Relaxed point defects in Bi4As2Se3 (P-3m1)

Each is one defect in a periodic cell, named by the atoms that it adds and removes. Nearby atoms may have rearranged, and its site needn't be the most stable one. Unless it was free, the lattice is the bulk crystal's, which may come from another functional.

Mo in place of one Bi atom (As14Bi27MoSe21, charge +3), loosely relaxed in r2SCAN+rVV10:
63
Lattice="8.3472 7.2289 0 -2.0868 10.8433 0 0 0 16.6991" pbc="T T T"
Se -0.007 7.248 0.048
Se 2.126 10.821 0.046
Se 4.154 7.205 0.05
Se 4.176 14.441 0.092
Se 1.861 3.466 0.231
Se 6.56 10.701 0.249
Se -0.015 0.314 0.251
Mo 0.002 2.423 1.886
Bi 2.118 6.013 1.878
Bi 6.265 6.034 1.917
Bi -0.047 9.619 1.881
Bi 4.161 9.648 1.914
Bi 6.271 13.225 1.906
Bi 2.089 13.263 1.887
As 0.034 4.522 3.269
As 6.525 8.568 3.291
As -0.253 12.179 3.266
As 4.2 4.838 3.485
As 2.093 8.446 3.456
As 4.155 12.059 3.491
As 6.27 15.626 3.486
Bi 0.005 0.058 5.408
Bi 2.082 3.603 5.42
Bi 4.165 7.201 5.419
Bi -0.024 7.285 5.441
Bi 2.131 10.854 5.438
Bi 6.287 10.854 5.41
Bi 4.18 14.477 5.462
Se 2.149 6.02 6.931
Se 4.187 9.692 6.945
Se 0.016 2.418 6.986
Se 6.322 6.063 6.963
Se 0.004 9.604 6.963
Se 6.293 13.229 6.975
Se 2.066 13.269 6.968
Se -0.026 4.821 9.705
Se 4.147 4.815 9.704
Se 2.07 8.429 9.7
Se 6.222 8.424 9.693
Se -0.024 12.032 9.709
Se 4.145 12.053 9.714
Se 6.22 15.65 9.701
Bi 2.063 3.622 11.213
Bi -0.007 7.229 11.226
Bi 4.158 7.213 11.233
Bi 2.074 10.83 11.223
Bi 6.248 10.802 11.21
Bi 4.159 14.446 11.218
Bi 6.261 18.056 11.21
As -0.012 2.407 13.218
As 2.068 6.014 13.217
As 4.173 9.644 13.227
As -0.018 9.654 13.231
As 6.258 13.272 13.243
As 6.25 6.029 13.26
As 2.083 13.249 13.258
Bi 0.019 4.796 14.791
Bi 4.198 4.849 14.778
Bi 2.103 8.439 14.801
Bi 6.28 8.452 14.791
Bi -0.003 12.055 14.816
Bi 4.161 12.052 14.777
Bi 6.299 15.631 14.778

Mo in place of one Bi atom (As14Bi27MoSe21, charge +1, atomic moments summing to 1.9 μB), relaxed in r2SCAN+rVV10:
63
Lattice="8.3472 7.2289 0 -2.0868 10.8433 0 0 0 16.6991" pbc="T T T"
Se 0.005 7.23 0.008
Se 4.167 7.214 0.013
Se 4.169 14.453 0.008
Se 0 0.266 0.202
Se 1.879 3.466 0.194
Se 6.47 10.729 0.182
Mo -0.004 2.409 1.786
Bi 2.096 6.005 1.915
Bi 6.271 6.027 1.925
Bi 4.186 9.634 1.926
Bi -0.028 9.652 1.923
Bi 2.072 13.24 1.916
Bi 6.272 13.228 1.919
As 0.028 4.561 3.286
As 6.484 8.541 3.307
As -0.188 12.152 3.331
As 4.207 4.827 3.491
As 2.099 8.419 3.48
As 4.177 12.042 3.501
As 6.27 15.637 3.505
Bi 0.014 0.048 5.411
Bi 2.086 3.611 5.408
Bi 4.181 7.232 5.422
Bi 0.019 7.272 5.431
Bi 6.291 10.849 5.399
Bi 2.102 10.872 5.421
Bi 4.193 14.479 5.47
Se 2.15 6.043 6.945
Se 4.194 9.687 6.938
Se 0.032 2.423 6.981
Se 6.282 6.05 6.969
Se 0.032 9.609 6.956
Se 2.088 13.238 6.966
Se 6.308 13.227 6.965
Se -0.03 4.825 9.714
Se 4.143 4.808 9.723
Se 2.062 8.418 9.691
Se 6.22 8.429 9.707
Se -0.026 12.04 9.723
Se 4.138 12.061 9.727
Se 6.23 15.657 9.714
Bi 2.052 3.634 11.249
Bi -0.003 7.23 11.243
Bi -2.078 10.845 11.235
Bi 2.075 10.825 11.233
Bi 6.244 10.802 11.233
Bi 4.148 7.217 11.252
Bi 4.163 14.461 11.251
As -0.022 2.414 13.21
As 2.072 6.014 13.21
As 6.245 6.026 13.24
As 4.167 9.646 13.222
As -0.023 9.651 13.218
As 2.08 13.243 13.231
As 6.249 13.269 13.233
Bi 0.016 4.812 14.819
Bi 4.214 4.845 14.774
Bi 2.094 8.439 14.808
Bi 6.265 8.462 14.819
Bi 0 12.049 14.819
Bi 4.15 12.07 14.781
Bi 6.285 15.62 14.779
Se 2.088 10.837 16.695

Mo in place of one Bi atom (As14Bi27MoSe21, charge -1, atomic moments summing to 1.9 μB), loosely relaxed in r2SCAN+rVV10:
63
Lattice="8.3472 7.2289 0 -2.0868 10.8433 0 0 0 16.6991" pbc="T T T"
Se 0.002 7.206 0.002
Se 4.165 7.197 -0.001
Se 0.002 0.219 0.176
Se 1.895 3.464 0.18
Se 6.476 10.705 0.167
Mo 0.002 2.401 1.758
Bi 2.061 5.986 1.935
Bi 6.26 6.056 1.929
Bi 4.181 9.622 1.924
Bi -0.033 9.666 1.921
Bi 2.072 13.249 1.915
Bi 6.282 13.227 1.928
As 0.006 4.566 3.342
As 6.448 8.538 3.339
As -0.16 12.128 3.354
As 4.199 4.804 3.494
As 2.1 8.418 3.483
As 4.175 12.027 3.497
As 6.275 15.627 3.491
Bi -0.002 0.062 5.388
Bi 2.081 3.655 5.4
Bi 0.012 7.266 5.407
Bi 4.196 7.28 5.39
Bi 2.06 10.886 5.378
Bi 6.278 10.862 5.396
Bi 4.183 14.485 5.449
Se 2.154 6.056 6.929
Se 0.014 9.602 6.927
Se 4.157 9.653 6.915
Se 2.099 13.238 6.943
Se 0.028 2.409 6.957
Se 6.281 6.048 6.951
Se 6.316 13.252 6.958
Se -0.037 4.811 9.728
Se 4.135 4.805 9.748
Se 2.068 8.421 9.716
Se 6.234 8.442 9.726
Se -0.013 12.035 9.741
Se 4.143 12.037 9.734
Se 6.234 15.67 9.74
Bi -0.011 7.249 11.245
Bi 0.029 0.041 11.271
Bi 2.05 3.654 11.272
Bi 4.152 7.248 11.262
Bi 2.091 10.845 11.264
Bi 6.249 10.815 11.259
Bi 4.166 14.473 11.259
As -0.022 2.4 13.227
As 2.087 6.013 13.205
As 6.246 5.999 13.231
As -0.024 9.632 13.213
As 4.17 9.635 13.225
As 2.085 13.234 13.23
As 6.267 13.27 13.236
Bi 0.04 4.834 14.828
Bi 4.225 4.851 14.777
Bi 2.105 8.447 14.81
Bi 6.266 8.448 14.831
Bi 0.002 12.048 14.825
Bi 4.158 12.09 14.78
Bi 6.286 15.626 14.774
Se 2.099 10.822 16.679
Se 4.165 14.425 16.692

Mo in place of one Bi atom (As14Bi27MoSe21, atomic moments summing to 2.7 μB), loosely relaxed in r2SCAN+rVV10:
63
Lattice="8.3472 7.2289 0 -2.0868 10.8433 0 0 0 16.6991" pbc="T T T"
Se 0.001 0.224 0.174
Se 1.898 3.483 0.173
Se 6.466 10.724 0.167
Mo 0.002 2.405 1.752
Bi 2.064 5.992 1.933
Bi 6.257 6.041 1.924
Bi 4.193 9.621 1.934
Bi -0.025 9.666 1.926
Bi 6.284 13.23 1.931
Bi 2.072 13.251 1.917
As 0.013 4.58 3.329
As 6.459 8.531 3.333
As -0.158 12.148 3.34
As 4.193 4.814 3.5
As 2.099 8.429 3.488
As 4.183 12.043 3.501
As 6.273 15.64 3.497
Bi 0.003 0.052 5.397
Bi 2.083 3.626 5.415
Bi 0.015 7.253 5.42
Bi 4.193 7.264 5.406
Bi 2.072 10.868 5.4
Bi 6.285 10.855 5.401
Bi 4.188 14.474 5.462
Se 2.155 6.053 6.938
Se 0.021 9.606 6.935
Se 4.158 9.66 6.927
Se 0.024 2.41 6.973
Se 6.288 6.057 6.959
Se 2.098 13.241 6.959
Se 6.317 13.255 6.968
Se -0.026 4.819 9.713
Se 4.144 4.808 9.731
Se 2.059 8.422 9.705
Se 6.221 8.433 9.715
Se -0.023 12.037 9.728
Se 4.146 12.051 9.726
Se 6.236 15.666 9.727
Bi 2.079 10.824 11.25
Bi 6.247 10.802 11.245
Bi 2.051 3.633 11.258
Bi -0.004 7.227 11.254
Bi 4.149 7.221 11.26
Bi -2.07 10.85 11.252
Bi 4.166 14.457 11.26
As -0.018 2.414 13.216
As 2.075 6.013 13.211
As 6.242 6.021 13.235
As -0.022 9.645 13.209
As 4.172 9.647 13.215
As 2.085 13.248 13.228
As 6.252 13.266 13.234
Bi 0.021 4.813 14.827
Bi 4.221 4.839 14.778
Bi 2.1 8.444 14.811
Bi 6.269 8.455 14.831
Bi -0.002 12.048 14.832
Bi 4.149 12.076 14.783
Bi 6.281 15.618 14.779
Se 0.007 7.228 16.693
Se 4.172 7.224 16.696
Se 2.09 10.833 16.686
Se 4.178 14.445 16.682

Mo in place of one Bi atom (As14Bi27MoSe21, charge +2, atomic moments summing to 1.2 μB), relaxed in r2SCAN+rVV10:
63
Lattice="8.3472 7.2289 0 -2.0868 10.8433 0 0 0 16.6991" pbc="T T T"
Se -0.006 7.249 0.034
Se 4.171 7.214 0.018
Se 2.105 10.834 0.022
Se 4.176 14.437 0.045
Se 0.001 0.286 0.224
Se 1.867 3.473 0.197
Se 6.503 10.728 0.222
Mo 0.009 2.42 1.816
Bi 2.115 6.017 1.899
Bi 6.271 6.023 1.928
Bi -0.026 9.649 1.901
Bi 4.173 9.635 1.929
Bi 2.072 13.245 1.895
Bi 6.268 13.226 1.916
As 0.043 4.546 3.264
As 6.512 8.551 3.283
As -0.223 12.178 3.317
As 4.204 4.833 3.491
As 2.094 8.426 3.477
As 4.16 12.049 3.489
As 6.272 15.639 3.495
Bi 0.007 0.052 5.415
Bi 2.081 3.59 5.417
Bi 4.173 7.212 5.42
Bi -0.005 7.278 5.443
Bi 6.298 10.846 5.4
Bi 2.119 10.87 5.439
Bi 4.188 14.482 5.464
Se 2.15 6.042 6.934
Se 4.199 9.697 6.937
Se 0.034 2.419 6.994
Se 6.298 6.048 6.971
Se 0.022 9.61 6.964
Se 6.292 13.223 6.97
Se 2.069 13.253 6.973
Se -0.024 4.822 9.703
Se 4.137 4.809 9.714
Se 2.073 8.424 9.697
Se 6.219 8.421 9.7
Se -0.029 12.032 9.719
Se 4.134 12.063 9.72
Se 6.224 15.655 9.708
Bi 2.052 3.622 11.232
Bi -0.003 7.228 11.229
Bi 4.151 7.209 11.249
Bi 2.071 10.826 11.233
Bi 6.248 10.801 11.216
Bi 4.155 14.451 11.234
Bi 6.26 18.059 11.226
As -0.023 2.418 13.21
As 2.068 6.013 13.215
As -0.016 9.649 13.223
As 4.174 9.642 13.22
As 2.083 13.248 13.239
As 6.252 13.271 13.235
As 6.244 6.034 13.258
Bi 0.011 4.805 14.803
Bi 4.205 4.846 14.782
Bi 2.103 8.432 14.807
Bi 6.271 8.459 14.807
Bi -0.004 12.053 14.811
Bi 4.152 12.06 14.776
Bi 6.296 15.623 14.78

Mo in place of one Bi atom (As14Bi27MoSe21, charge +3), loosely relaxed in HSE06:
63
Lattice="8.3472 7.2289 0 -2.0868 10.8433 0 0 0 16.6991" pbc="T T T"
Se 4.147 7.2 0.054
Se -0.003 7.251 0.055
Se 2.131 10.819 0.052
Se 4.179 14.441 0.102
Se -0.01 0.336 0.271
Se 1.84 3.453 0.253
Se 6.58 10.696 0.267
Mo -0.008 2.43 1.901
Bi 2.129 6.015 1.857
Bi 6.267 6.039 1.9
Bi -0.053 9.611 1.862
Bi 4.154 9.655 1.9
Bi 6.268 13.223 1.886
Bi 2.089 13.27 1.867
As 0.038 4.507 3.231
As -0.273 12.189 3.219
As 6.538 8.571 3.252
As 4.203 4.841 3.448
As 2.091 8.446 3.416
As 4.153 12.06 3.45
As 6.265 15.623 3.446
Bi 0 0.065 5.353
Bi 2.074 3.592 5.37
Bi 4.152 7.19 5.372
Bi -0.038 7.302 5.391
Bi 2.14 10.855 5.393
Bi 6.286 10.858 5.363
Bi 4.177 14.482 5.417
Se 0.012 2.417 6.916
Se 2.146 6.014 6.851
Se 6.33 6.064 6.885
Se 0.001 9.605 6.891
Se 4.191 9.703 6.872
Se 6.292 13.228 6.902
Se 2.064 13.274 6.89
Se -0.031 4.813 9.78
Se 4.146 4.813 9.779
Se 2.069 8.427 9.777
Se 6.223 8.421 9.768
Se -0.024 12.03 9.789
Se 4.142 12.054 9.789
Se 6.22 15.65 9.775
Bi 2.063 3.625 11.253
Bi -0.006 7.224 11.271
Bi 4.162 7.211 11.278
Bi -2.078 10.823 11.254
Bi 2.082 10.825 11.268
Bi 6.246 10.792 11.254
Bi 4.163 14.448 11.264
As -0.013 2.407 13.25
As 2.066 6.012 13.253
As 6.255 6.033 13.298
As 4.177 9.644 13.265
As -0.02 9.658 13.266
As 2.08 13.25 13.293
As 6.262 13.269 13.278
Bi 0.022 4.791 14.806
Bi 4.203 4.851 14.782
Bi 2.104 8.436 14.809
Bi 6.291 8.455 14.806
Bi -0.004 12.059 14.83
Bi 4.159 12.054 14.781
Bi 6.308 15.626 14.782

Mo in place of one Bi atom (As14Bi27MoSe21, charge +2, atomic moments summing to 1.2 μB), relaxed in HSE06:
63
Lattice="8.3472 7.2289 0 -2.0868 10.8433 0 0 0 16.6991" pbc="T T T"
Se 4.167 7.212 0.018
Se -0.002 7.252 0.036
Se 2.101 10.836 0.025
Se 4.18 14.438 0.049
Se 0.001 0.312 0.235
Se 1.85 3.465 0.202
Se 6.515 10.721 0.235
Mo 0.002 2.43 1.797
Bi 2.112 6.016 1.89
Bi 6.272 6.031 1.921
Bi 4.177 9.631 1.927
Bi -0.029 9.653 1.896
Bi 2.058 13.242 1.888
Bi 6.272 13.224 1.905
As 0.044 4.537 3.232
As 6.52 8.552 3.25
As -0.23 12.181 3.284
As 2.088 8.422 3.438
As 4.162 12.048 3.447
As 4.203 4.834 3.454
As 6.268 15.637 3.456
Bi 0.004 0.059 5.366
Bi 2.071 3.577 5.37
Bi 4.169 7.2 5.372
Bi -0.006 7.282 5.393
Bi 2.126 10.873 5.395
Bi 6.296 10.85 5.354
Bi 4.188 14.486 5.416
Se 0.034 2.419 6.923
Se 2.148 6.035 6.856
Se 6.303 6.045 6.895
Se 0.026 9.61 6.887
Se 4.207 9.701 6.861
Se 6.291 13.224 6.897
Se 2.069 13.255 6.895
Se -0.036 4.819 9.777
Se 4.133 4.811 9.788
Se 2.073 8.423 9.775
Se 6.222 8.417 9.773
Se -0.029 12.032 9.793
Se 4.133 12.059 9.795
Se 6.22 15.658 9.779
Bi 2.049 3.625 11.272
Bi -0.003 7.225 11.275
Bi 4.158 7.209 11.295
Bi -2.073 10.826 11.271
Bi 2.075 10.824 11.28
Bi 6.248 10.789 11.264
Bi 4.157 14.451 11.273
As -0.024 2.418 13.241
As 2.064 6.014 13.25
As 6.248 6.037 13.294
As 4.175 9.643 13.255
As -0.017 9.653 13.257
As 2.082 13.25 13.272
As 6.253 13.272 13.267
Bi 0.012 4.803 14.813
Bi 4.211 4.847 14.793
Bi 2.105 8.432 14.819
Bi 6.275 8.462 14.815
Bi 0 12.055 14.823
Bi 4.153 12.063 14.785
Bi 6.301 15.617 14.794

Mo in place of one Bi atom (As14Bi27MoSe21, charge +1, atomic moments summing to 2 μB), relaxed in HSE06:
63
Lattice="8.3472 7.2289 0 -2.0868 10.8433 0 0 0 16.6991" pbc="T T T"
Se 0.005 7.229 0.004
Se 4.163 7.214 0.012
Se 4.17 14.461 0.013
Se -0.007 0.288 0.213
Se 1.856 3.456 0.195
Se 6.478 10.722 0.184
Mo -0.011 2.417 1.768
Bi 2.095 6.003 1.903
Bi 6.272 6.03 1.92
Bi 4.194 9.63 1.927
Bi -0.028 9.664 1.922
Bi 2.052 13.237 1.912
Bi 6.284 13.226 1.909
As 0.03 4.552 3.257
As 6.495 8.545 3.27
As -0.188 12.155 3.314
As 2.095 8.413 3.442
As 4.203 4.823 3.456
As 4.179 12.042 3.459
As 6.268 15.637 3.469
Bi 6.294 10.854 5.349
Bi 0.006 0.048 5.363
Bi 2.076 3.595 5.371
Bi 4.176 7.221 5.379
Bi 0.022 7.272 5.384
Bi 2.108 10.876 5.377
Bi 4.198 14.481 5.423
Se 0.03 2.417 6.907
Se 2.15 6.046 6.872
Se 6.287 6.047 6.898
Se 0.034 9.608 6.878
Se 4.205 9.691 6.855
Se 2.092 13.24 6.888
Se 6.312 13.223 6.893
Se -0.042 4.824 9.785
Se 4.14 4.807 9.799
Se 2.06 8.423 9.768
Se 6.223 8.425 9.778
Se -0.026 12.044 9.797
Se 4.139 12.056 9.802
Se 6.225 15.659 9.788
Bi 2.048 3.64 11.289
Bi 0.001 7.227 11.286
Bi 4.153 7.216 11.296
Bi -2.064 10.848 11.281
Bi 2.079 10.824 11.282
Bi 6.245 10.79 11.279
Bi 4.17 14.461 11.289
As -0.024 2.412 13.241
As 2.07 6.017 13.24
As -0.025 9.653 13.25
As 6.243 6.028 13.271
As 4.167 9.649 13.251
As 2.076 13.245 13.266
As 6.249 13.271 13.266
Bi 0.016 4.815 14.825
Bi 4.22 4.846 14.788
Bi 2.095 8.439 14.818
Bi 6.269 8.463 14.824
Bi 0.003 12.05 14.827
Bi 4.15 12.071 14.792
Bi 6.282 15.618 14.792
Se 2.086 10.835 16.697

Mo in place of one Bi atom (As14Bi27MoSe21, atomic moments summing to 2.7 μB), relaxed in HSE06:
63
Lattice="8.3472 7.2289 0 -2.0868 10.8433 0 0 0 16.6991" pbc="T T T"
Se 0.003 0.24 0.173
Se 1.885 3.475 0.175
Se 6.477 10.713 0.167
Mo 0.001 2.404 1.739
Bi 2.051 5.989 1.931
Bi 6.252 6.052 1.92
Bi 4.198 9.619 1.93
Bi -0.027 9.675 1.923
Bi 2.058 13.246 1.914
Bi 6.289 13.227 1.924
As 0.011 4.579 3.309
As 6.458 8.53 3.307
As -0.158 12.147 3.321
As 4.189 4.808 3.463
As 2.098 8.43 3.452
As 4.186 12.043 3.465
As 6.27 15.644 3.461
Bi -0.008 0.055 5.356
Bi 2.079 3.627 5.377
Bi 0.006 7.259 5.37
Bi 4.187 7.264 5.363
Bi 2.069 10.867 5.358
Bi 6.282 10.863 5.356
Bi 4.183 14.479 5.417
Se 0.021 2.412 6.897
Se 2.152 6.055 6.864
Se 6.29 6.057 6.887
Se 0.019 9.607 6.864
Se 4.161 9.662 6.852
Se 2.102 13.246 6.885
Se 6.317 13.256 6.894
Se -0.035 4.818 9.785
Se 4.145 4.807 9.804
Se 2.058 8.421 9.78
Se 6.226 8.426 9.786
Se -0.021 12.039 9.802
Se 4.147 12.047 9.803
Se 6.237 15.667 9.8
Bi 2.049 3.64 11.298
Bi 0.001 7.225 11.299
Bi 4.158 7.221 11.307
Bi -2.054 10.848 11.297
Bi 2.084 10.821 11.296
Bi 6.25 10.789 11.29
Bi 4.171 14.456 11.3
As -0.015 2.413 13.242
As 2.075 6.013 13.239
As -0.022 9.646 13.24
As 4.174 9.645 13.245
As 6.243 6.021 13.263
As 2.085 13.25 13.257
As 6.254 13.267 13.262
Bi 0.024 4.811 14.835
Bi 4.228 4.838 14.789
Bi 2.103 8.442 14.821
Bi 6.273 8.455 14.836
Bi 0.002 12.047 14.839
Bi 4.151 12.081 14.793
Bi 6.282 15.615 14.793
Se 0.01 7.226 16.688
Se 4.174 7.226 16.691
Se 2.086 10.83 16.68
Se 4.177 14.444 16.681

Mo in place of one Bi atom (As14Bi27MoSe21, charge -1, atomic moments summing to 2 μB), relaxed in HSE06:
63
Lattice="8.3472 7.2289 0 -2.0868 10.8433 0 0 0 16.6991" pbc="T T T"
Se 0.006 7.201 -0.001
Se 4.168 14.424 0
Se 0.003 0.236 0.175
Se 1.883 3.455 0.174
Se 6.483 10.696 0.161
Mo 0.001 2.401 1.744
Bi 2.047 5.981 1.933
Bi 6.254 6.068 1.926
Bi 4.188 9.621 1.921
Bi -0.035 9.676 1.919
Bi 2.057 13.245 1.91
Bi 6.291 13.221 1.923
As 0.006 4.57 3.317
As 6.446 8.536 3.309
As -0.153 12.124 3.327
As 2.1 8.419 3.439
As 6.271 15.631 3.447
As 4.197 4.798 3.45
As 4.18 12.028 3.455
Bi -0.009 0.068 5.336
Bi 2.075 3.651 5.349
Bi 4.19 7.272 5.341
Bi 2.066 10.886 5.334
Bi 6.284 10.87 5.339
Bi 0.004 7.273 5.355
Bi 4.182 14.488 5.399
Se 0.01 9.606 6.85
Se 4.162 9.653 6.833
Se 0.027 2.409 6.879
Se 6.289 6.05 6.874
Se 2.153 6.056 6.853
Se 2.105 13.243 6.867
Se 6.318 13.255 6.883
Se -0.047 4.812 9.802
Se 4.132 4.806 9.823
Se 2.065 8.421 9.795
Se 6.237 8.433 9.801
Se -0.012 12.04 9.818
Se 4.148 12.037 9.813
Se 6.232 15.673 9.815
Bi 0.043 0.043 11.319
Bi 2.046 3.664 11.322
Bi -0.01 7.25 11.297
Bi 4.152 7.25 11.311
Bi 2.096 10.848 11.311
Bi 6.252 10.803 11.307
Bi 4.169 14.477 11.307
As 2.084 6.011 13.244
As -0.024 9.631 13.248
As -0.023 2.396 13.258
As 6.245 6.001 13.263
As 4.169 9.632 13.26
As 2.084 13.231 13.262
As 6.265 13.268 13.269
Bi 0.038 4.825 14.84
Bi 4.233 4.845 14.791
Bi 2.108 8.447 14.822
Bi 6.272 8.452 14.84
Bi 0.003 12.045 14.832
Bi 4.158 12.09 14.797
Bi 6.288 15.624 14.788
Se 4.163 7.195 16.696
Se 2.092 10.82 16.677
